Relaxed surfaces of LiTi3Te6 (P-31m)

Miller indices refer to the conventional cell with roughly a = 6.7 Å, c = 6.8 Å. A slab's termination, or an adsorbate's site, needn't be the most stable one. Unless it was free, the lattice is the bulk crystal's, which may come from another functional.

A (0001) slab (4 Li, 24 Te and 12 Ti atoms, net moment 4.3 μB), relaxed in r2SCAN+rVV10:
40
Lattice="6.6386 0 0 0 11.4985 0 0 0 28.4814" pbc="T T F"
Li 6.618 0 7.654
Te 2.245 0 9.112
Te 5.516 1.965 9.119
Te 2.216 3.857 9.103
Te 5.53 5.749 9.108
Te 2.216 7.641 9.103
Te 5.516 9.533 9.119
Ti 6.631 0 10.824
Ti 3.291 1.953 10.799
Ti 0.029 3.869 10.794
Ti 3.334 5.749 10.807
Ti 0.029 7.629 10.794
Ti 3.291 9.546 10.799
Te 4.375 0 12.458
Te 1.11 1.948 12.483
Te 4.454 3.808 12.479
Te 1.095 5.749 12.502
Te 4.454 7.69 12.479
Te 1.11 9.55 12.483
Li 6.606 0 14.23
Li 3.352 5.749 14.252
Te 2.224 0 15.979
Te 5.504 1.941 16.002
Te 2.209 3.801 15.999
Te 5.583 5.749 16.024
Te 2.209 7.697 15.999
Te 5.504 9.557 16.002
Ti 6.624 0 17.674
Ti 3.291 1.88 17.688
Ti 0.029 3.796 17.682
Ti 3.327 5.749 17.657
Ti 0.029 7.702 17.682
Ti 3.291 9.618 17.688
Te 4.428 0 19.374
Te 1.104 1.892 19.378
Te 4.442 3.784 19.362
Te 1.075 5.749 19.37
Te 4.442 7.715 19.362
Te 1.104 9.606 19.378
Li 3.34 5.749 20.827

A (11-22) slab (5 Li, 30 Te and 15 Ti atoms, net moment 4.9 μB), relaxed in r2SCAN+rVV10:
50
Lattice="9.5684 0 0 0 11.4985 0 0 0 25.0439" pbc="T T F"
Te 3.142 0 7.071
Te 6.736 0 7.429
Te 6.693 3.845 7.366
Te 6.693 7.654 7.366
Te 2.872 3.838 7.776
Te 2.872 7.66 7.776
Ti 4.817 1.976 7.969
Ti 4.796 5.749 8.032
Ti 4.817 9.523 7.969
Li 1.538 0 9.254
Te 9.062 1.943 9.743
Te 9.046 5.749 9.711
Te 9.062 9.556 9.743
Li 2.281 5.749 9.884
Ti 7.112 0 10.16
Ti 7.152 3.844 10.219
Ti 7.152 7.654 10.219
Te 5.068 1.953 10.578
Te 5.068 9.546 10.578
Te 5.122 5.749 10.652
Te 1.774 0 12.118
Te 1.831 3.822 12.103
Te 1.831 7.676 12.103
Li 4.606 0 12.522
Ti 9.39 1.968 12.522
Ti 9.39 5.749 12.522
Ti 9.39 9.531 12.522
Te 7.438 0 12.926
Te 7.381 3.822 12.941
Te 7.381 7.676 12.941
Te 4.09 5.749 14.391
Te 4.143 1.953 14.466
Te 4.143 9.546 14.466
Ti 2.06 3.844 14.825
Ti 2.06 7.654 14.825
Ti 2.1 0 14.884
Li 6.931 5.749 15.16
Te 0.15 1.943 15.301
Te 0.166 5.749 15.333
Te 0.15 9.556 15.301
Li 7.674 0 15.79
Ti 4.416 5.749 17.012
Ti 4.395 1.976 17.075
Ti 4.395 9.523 17.075
Te 6.34 3.838 17.268
Te 6.34 7.66 17.268
Te 2.476 0 17.615
Te 2.519 3.845 17.678
Te 2.519 7.654 17.678
Te 6.07 0 17.973

A (11-20) slab (4 Li, 24 Te and 12 Ti atoms, net moment 4 μB), relaxed in r2SCAN+rVV10:
40
Lattice="6.8907 0 0 0 11.4985 0 0 0 26.8985" pbc="T T F"
Te 2.42 5.749 6.986
Te 2.056 1.884 7.187
Te 2.056 9.614 7.187
Li 0.115 0 8.348
Ti 3.269 3.808 8.618
Ti 3.269 7.691 8.618
Ti 3.259 0 8.736
Te 5.102 1.932 9.501
Te 5.09 5.749 9.492
Te 5.102 9.567 9.501
Te 1.685 3.802 10.708
Te 1.685 7.697 10.708
Te 1.663 0 10.829
Li 6.831 5.749 11.741
Ti 3.453 5.749 11.789
Ti 3.44 1.922 11.895
Ti 3.44 9.576 11.895
Te 5.14 0 12.871
Te 5.165 3.803 12.885
Te 5.165 7.695 12.885
Te 1.726 1.946 14.014
Te 1.75 5.749 14.028
Te 1.726 9.552 14.014
Ti 3.451 3.827 15.003
Ti 3.451 7.671 15.003
Ti 3.437 0 15.109
Li 0.06 0 15.158
Te 5.227 5.749 16.069
Te 5.206 1.948 16.19
Te 5.206 9.551 16.19
Te 1.801 0 17.406
Te 1.789 3.817 17.397
Te 1.789 7.681 17.397
Ti 3.631 5.749 18.162
Ti 3.621 1.942 18.28
Ti 3.621 9.557 18.28
Li 6.776 5.749 18.551
Te 4.834 3.865 19.712
Te 4.834 7.633 19.712
Te 4.47 0 19.912

A (21-32) slab (6 Li, 36 Te and 18 Ti atoms, net moment 5.9 μB), relaxed in r2SCAN+rVV10:
60
Lattice="9.5684 0 0 0.3564 14.9546 0 0 0 25.732" pbc="T T F"
Te 5.165 4 7.276
Te 5.059 13.987 7.43
Ti 5.371 1.502 8.061
Te 7.927 1.15 8.161
Te 7.103 10.806 8.164
Li 7.187 5.849 8.273
Te 0.635 13.04 8.637
Ti 7.524 13.428 8.59
Te 9.364 7.72 8.742
Te 2.752 10.035 9.101
Ti 9.583 10.405 9.177
Te 1.987 4.711 9.57
Li 4.867 11.936 9.635
Te 5.058 7.169 9.698
Ti 2.282 7.383 9.734
Ti 4.639 4.481 10.026
Te 4.418 1.654 10.474
Te 7.524 4.172 10.5
Ti 7.191 1.476 10.956
Te 0.329 1.113 11.075
Te 7.001 13.643 11.163
Ti 9.792 13.353 11.479
Te 2.949 13.089 11.574
Te 9.212 10.616 11.746
Li 2.297 3.016 11.792
Ti 2.519 10.34 11.977
Te 5.262 10.078 12.123
Te 1.992 7.572 12.319
Ti 4.818 7.353 12.561
Te 4.348 4.638 12.861
Te 7.523 7.095 12.871
Ti 7.054 4.38 13.171
Te 0.311 4.162 13.413
Te 6.609 1.655 13.609
Ti 9.353 1.393 13.755
Li 9.575 8.717 13.94
Te 2.66 1.118 13.986
Te 9.279 13.599 14.158
Ti 2.435 13.335 14.253
Te 5.227 13.045 14.569
Te 1.974 10.62 14.657
Ti 4.68 10.257 14.776
Te 4.347 7.561 15.232
Te 7.454 10.079 15.258
Ti 7.232 7.252 15.706
Ti 9.589 4.35 15.998
Te 6.813 4.564 16.034
Li 7.36 14.751 16.097
Te 0.316 7.022 16.162
Ti 2.288 1.328 16.555
Te 9.12 1.698 16.631
Te 2.507 4.013 16.99
Ti 4.704 13.26 17.142
Te 2.025 13.648 17.095
Li 4.684 5.884 17.459
Te 4.769 0.927 17.568
Te 3.944 10.583 17.571
Ti 6.501 10.231 17.671
Te 7.169 12.701 18.302
Te 6.707 7.733 18.456

A (3-1-21) slab (6 Li, 36 Te and 18 Ti atoms, net moment 6 μB), relaxed in r2SCAN+rVV10 with the first 24 atoms held:
60
Lattice="9.5684 0 0 -1.9465 13.263 0 0 0 28.8205" pbc="T T F"
Ti 0.178 1.816 11.975
Te 3.151 6.64 12.142
Te 7.13 7.291 12.456
Ti 0.535 12.094 12.666
Te 5.483 3.618 12.842
Li 2.659 3.97 13.011
Te -0.164 4.323 13.181
Ti 2.838 9.109 13.357
Te 7.757 0.65 13.567
Te 2.168 1.301 13.88
Ti 5.141 6.125 14.048
Te -1.455 10.948 14.215
Te 2.524 11.599 14.528
Ti 7.444 3.14 14.738
Te 0.877 7.926 14.914
Li 7.622 8.279 15.084
Te 4.798 8.631 15.253
Ti 0.178 0.155 15.429
Te 3.151 4.958 15.64
Te 7.13 5.609 15.953
Ti 0.535 10.433 16.12
Te 5.454 1.994 16.287
Te -0.135 2.645 16.6
Ti 2.838 7.448 16.811
Te 1.12 1.554 7.159
Te 1.452 11.662 7.84
Te 3.897 8.801 8.489
Ti 0.323 3.269 8.96
Ti 2.425 0.406 9.245
Te -0.272 5.79 9.236
Te 5.484 5.443 9.369
Li 1.817 7.451 9.686
Ti 2.711 10.72 10.026
Te 7.714 2.293 10.05
Te 2.393 2.932 10.489
Ti 5.05 7.706 10.679
Te -1.429 12.536 10.686
Li 5.333 12.931 11.005
Te 4.491 0.015 11.057
Ti 7.367 4.882 11.172
Te 0.797 9.554 11.424
Te 4.868 10.269 11.766
Te 5.812 12.211 17.091
Li 3.036 12.571 17.086
Te 0.244 12.992 17.382
Ti 5.165 4.391 17.624
Te 8.052 9.289 17.753
Ti 7.585 1.548 18.08
Te 2.515 9.946 18.113
Te 0.598 6.327 18.167
Te 4.846 6.976 18.695
Ti -1.62 11.842 18.828
Li 0.359 3.379 19.326
Te 3.18 3.395 19.452
Te 7.032 3.809 19.457
Ti 0.568 8.815 19.507
Ti 2.664 5.942 19.727
Te 8.957 0.703 20.234
Te -0.406 10.802 20.969
Te 1.829 7.591 21.577

A (0001) slab (2 Li, 12 Te and 6 Ti atoms, net moment 1.5 μB), relaxed in r2SCAN+rVV10 with the first 10 atoms held:
20
Lattice="6.6386 0 0 -3.3193 5.7492 0 0 0 26.7195" pbc="T T F"
Ti 0 0 10.795
Ti 3.319 1.916 10.795
Ti 0 3.833 10.795
Te 4.398 0 12.479
Te 1.12 1.94 12.479
Te -2.199 3.809 12.479
Li 0 0 14.241
Te 2.241 0 16.003
Te -1.12 1.94 16.003
Te 2.199 3.809 16.003
Li 0 0 7.681
Te 2.257 0 9.092
Te -1.128 1.955 9.092
Te 2.191 3.795 9.092
Ti 0 0 17.683
Ti 3.319 1.916 17.698
Ti 0 3.833 17.698
Te 4.431 0 19.366
Te 1.104 1.912 19.366
Te -2.215 3.837 19.366

A (11-21) slab (4 Li, 24 Te and 12 Ti atoms, net moment 4 μB), relaxed in r2SCAN+rVV10 with the first 20 atoms held:
40
Lattice="9.5684 0 0 -2.6594 9.1914 0 0 0 25.4453" pbc="T T F"
Te 4.32 1.517 10.34
Te 6.652 4.62 10.34
Te -0.613 7.653 10.378
Ti 7.087 1.865 10.619
Ti -0.178 4.929 10.619
Ti 2.125 7.993 10.619
Te 0.286 2.213 10.898
Te 2.56 5.268 10.86
Te 4.863 8.302 10.898
Li 4.606 3.73 12.114
Te -0.642 5.248 13.331
Te 1.69 8.35 13.331
Te 6.652 2.192 13.368
Ti -0.178 2.531 13.61
Ti 2.125 5.595 13.61
Ti 4.428 8.659 13.61
Te 2.56 2.841 13.888
Te 4.892 5.943 13.888
Te -2.403 8.998 13.851
Li -0.356 7.46 15.105
Te 2.23 0.685 6.905
Te 6.871 6.859 6.905
Te 4.529 3.788 6.965
Ti 4.723 1.239 7.771
Te 7.483 1.568 7.775
Ti 7.032 4.31 7.771
Ti -0.178 7.326 7.792
Te 0.248 4.593 7.852
Te 2.566 7.676 7.852
Li -2.637 9.174 8.756
Li 6.121 2.592 16.159
Ti 9.461 0.081 16.441
Ti 2.081 3.158 16.445
Te 1.681 5.929 16.39
Ti 4.454 6.314 16.445
Te -0.612 2.841 16.471
Te 4.01 8.989 16.471
Te 2.432 0.578 17.182
Te 7.03 6.694 17.182
Te 4.355 3.919 17.759

A (22-41) slab (7 Li, 42 Te and 21 Ti atoms, net moment 7 μB), relaxed in r2SCAN+rVV10 with the first 23 atoms held:
70
Lattice="11.4985 0 0 -5.7492 14.1755 0 0 0 25.8828" pbc="T T F"
Ti -3.833 11.603 11.384
Ti 0 11.603 11.384
Ti 3.833 11.603 11.384
Te 5.749 13.492 12.038
Te -1.94 13.502 12.079
Te 1.94 13.502 12.079
Li 0 8.254 12.191
Te 1.94 3.005 12.302
Te 5.749 3.015 12.343
Te 9.558 3.005 12.302
Ti 0 4.904 12.997
Ti 3.833 4.904 12.997
Ti 7.666 4.904 12.997
Te -1.94 6.803 13.692
Te 1.94 6.803 13.692
Te 5.749 6.793 13.652
Li 0 1.554 13.804
Te -3.809 10.482 13.916
Te 3.809 10.482 13.916
Te 0 10.491 13.956
Ti -1.916 12.38 14.611
Ti 1.916 12.38 14.611
Ti 5.749 12.38 14.611
Te 0 9.347 7.051
Te 3.857 9.193 7.179
Te 7.641 9.193 7.179
Ti -1.921 10.676 8.345
Ti 1.921 10.676 8.345
Te 0 3.038 8.367
Ti 5.749 10.703 8.386
Li 5.749 7.59 8.729
Te -3.808 12.67 8.72
Te 3.808 12.67 8.72
Te 3.838 2.546 8.755
Te 7.661 2.546 8.755
Te 0 12.655 8.763
Li 0 0.49 9.392
Ti 5.749 4.041 9.923
Ti 1.964 4.118 9.936
Ti 9.534 4.118 9.936
Li 5.749 0.855 10.293
Te 3.839 6.052 10.348
Te 7.66 6.052 10.348
Te 0 6.038 10.392
Te -1.948 9.618 10.738
Te 1.948 9.618 10.738
Te 5.749 9.634 10.805
Te 1.956 0.193 15.243
Te 5.749 0.185 15.173
Te 9.543 0.193 15.243
Te 3.792 3.747 15.606
Te 7.707 3.747 15.606
Te 0 3.786 15.666
Li 5.749 8.887 15.823
Ti 5.749 5.669 16.019
Ti -1.889 5.764 16.096
Ti 1.889 5.764 16.096
Te -1.927 11.32 17.195
Te 1.927 11.32 17.195
Li 5.749 2.241 17.265
Te 3.862 7.127 17.33
Te 7.636 7.127 17.33
Te 0 7.251 17.252
Te 5.749 11.342 17.258
Ti -3.827 13.323 17.641
Ti 0 13.267 17.586
Ti 3.827 13.323 17.641
Te 0 0.567 18.841
Te 3.868 0.596 18.829
Te 7.63 0.596 18.829

A (2-1-11) slab (4 Li, 24 Te and 12 Ti atoms, net moment 4 μB), relaxed in r2SCAN+rVV10 with the first 13 atoms held:
40
Lattice="9.5684 0 0 2.6594 9.1914 0 0 0 27.1511" pbc="T T F"
Ti 9.747 2.531 12.08
Ti 7.444 5.595 12.08
Ti 5.141 8.659 12.08
Te 7.757 1.066 13.331
Te 3.18 7.155 13.331
Te 5.454 4.1 13.368
Li 9.925 7.46 13.576
Te 2.168 1.629 13.783
Te 9.433 4.663 13.82
Te 7.101 7.765 13.82
Ti 0.178 0.134 15.071
Ti 7.444 3.198 15.071
Ti 5.141 6.262 15.071
Te 3.372 0.179 7.316
Te 1.109 3.189 7.316
Te 8.534 6.415 7.285
Li 0.596 0.448 7.36
Ti 9.633 4.869 9.175
Ti 7.354 7.9 9.175
Ti 2.406 1.808 9.289
Te 0.449 0.338 10.307
Te 7.745 3.401 10.265
Te 5.42 6.495 10.265
Li 4.944 3.716 10.667
Te 4.552 0.944 10.806
Te 2.172 4.11 10.806
Te 9.468 7.117 10.777
Te 5.458 1.663 16.358
Te 3.115 4.781 16.358
Te 10.402 7.819 16.368
Li 2.681 2.015 16.507
Te 7.173 5.392 16.828
Te 9.436 2.326 16.876
Te 4.857 8.418 16.876
Ti 7.538 0.878 18.023
Ti 5.278 3.967 17.973
Ti 2.938 6.997 18.023
Te 6.535 2.527 19.84
Te 4.244 5.575 19.84
Te 11.343 8.527 19.865

A (3-1-23) slab (7 Li, 42 Te and 21 Ti atoms, net moment 6.9 μB), relaxed in r2SCAN+rVV10 with the first 30 atoms held:
70
Lattice="9.5684 0 0 -2.303 17.4125 0 0 0 28.5766" pbc="T T F"
Te 4.677 1.046 12.086
Ti 5.141 14.601 12.17
Te 7.879 10.723 12.288
Li 0.356 12.702 12.433
Te 2.403 14.681 12.579
Ti 5.141 10.804 12.697
Te 7.907 6.946 12.781
Te 2.403 10.837 13.112
Ti 5.141 7.007 13.223
Te 7.879 3.178 13.334
Ti 5.141 3.211 13.749
Te 2.374 7.069 13.664
Te 5.576 16.746 13.867
Li 0.356 1.313 14.012
Te 2.403 3.292 14.157
Ti 2.838 16.827 14.275
Te 5.604 12.969 14.36
Te 0.1 16.86 14.69
Ti 2.838 13.03 14.801
Te 5.576 9.201 14.912
Te 0.071 13.092 15.243
Ti 2.838 9.234 15.327
Te 5.576 5.357 15.445
Li 7.622 7.336 15.591
Te 0.1 9.315 15.736
Te 5.604 1.58 15.938
Ti 2.838 5.437 15.854
Te 0.1 5.471 16.269
Ti 2.838 1.641 16.38
Te 3.273 15.224 16.491
Te 0.806 0.534 7.63
Li 5.755 12.015 7.735
Te 7.673 14.014 7.999
Te 7.736 10.276 8.569
Te 7.214 6.561 8.929
Li 5.001 0.721 9.411
Ti 0.037 2.311 9.399
Te 7.005 2.63 9.381
Ti 7.294 16.148 9.577
Te 4.678 16.214 9.879
Ti 7.245 12.386 10.213
Te 0.744 4.623 10.298
Te 4.605 12.429 10.423
Ti 7.149 8.582 10.648
Ti 7.533 4.932 11.002
Li 2.648 6.487 10.955
Te 4.546 8.653 10.954
Te 0.683 0.765 11.376
Te 4.794 4.801 11.498
Te -1.617 14.578 11.728
Ti 7.394 1.004 11.757
Te 0.02 1.745 16.827
Ti 0.601 15.269 16.801
Te 3.176 11.395 17.045
Li 5.394 13.27 17.116
Te 7.315 15.503 17.088
Te 3.412 7.587 17.559
Ti 0.407 11.336 17.58
Ti 0.807 7.66 17.902
Te 3.328 3.807 18.115
Te 7.239 11.573 18.374
Ti 0.714 3.873 18.468
Te 3.284 0.037 18.622
Ti 0.664 0.103 18.97
Te 1.016 13.661 19.087
Ti -1.575 13.964 19.09
Te 0.84 9.714 19.605
Te 0.094 6.04 19.902
Te 0.253 2.201 20.514
Te 7.424 15.7 20.939

A (21-31) slab (6 Li, 36 Te and 18 Ti atoms, net moment 5.9 μB), relaxed in r2SCAN+rVV10 with the first 24 atoms held:
60
Lattice="9.5684 0 0 1.9465 13.263 0 0 0 27.6384" pbc="T T F"
Li 9.212 8.617 11.495
Te 4.349 0.129 11.638
Ti 7.087 0.493 11.84
Te 0.257 0.878 11.999
Te 3.964 10.369 12.338
Ti 6.731 10.771 12.531
Te 9.498 11.172 12.724
Te 1.69 7.401 13.063
Ti 4.428 7.786 13.222
Te 7.166 8.15 13.424
Li 4.25 12.925 13.567
Te 8.955 4.437 13.711
Ti 2.125 4.801 13.913
Te 4.863 5.186 14.071
Te 6.623 1.415 14.41
Ti 9.39 1.816 14.603
Te 2.589 2.218 14.797
Te 6.296 11.709 15.136
Ti 9.034 12.094 15.294
Te 2.203 12.458 15.496
Li 6.909 3.97 15.64
Te 3.993 8.745 15.783
Ti 6.731 9.109 15.985
Te 9.469 9.494 16.144
Te 5.013 1.3 7.502
Te 4.422 11.596 8.216
Te 9.634 2.692 8.322
Ti 7.267 1.73 8.836
Li 0.715 0.172 9.227
Te 1.835 8.897 9.202
Ti 6.791 12.358 9.236
Te 9.573 12.437 9.354
Li 4.233 2.382 9.833
Ti 4.379 9.432 9.938
Te 7.146 9.735 9.877
Te 9.035 6.106 10.088
Te 4.845 6.826 10.546
Ti 2.079 6.633 10.592
Te 6.642 3.136 10.99
Ti 9.417 3.638 11.029
Te 2.542 3.963 11.209
Te 1.659 5.662 16.505
Ti 4.361 6.151 16.537
Te 7.249 6.495 16.823
Te 8.968 2.676 17.341
Te 4.883 3.487 17.496
Ti 2.109 2.953 17.578
Ti 9.448 0 17.945
Li 1.815 8.339 17.931
Te 8.613 13.019 17.941
Te 2.489 0.435 18.315
Te 6.318 10.044 18.638
Ti 9.05 10.38 18.59
Te 4.025 7.282 19.203
Ti 6.843 7.4 19.25
Te 2.001 11.007 19.385
Ti 4.445 4.775 19.72
Te 9.322 8.056 19.999
Te 2.052 3.883 20.172
Te 6.826 5.123 20.751
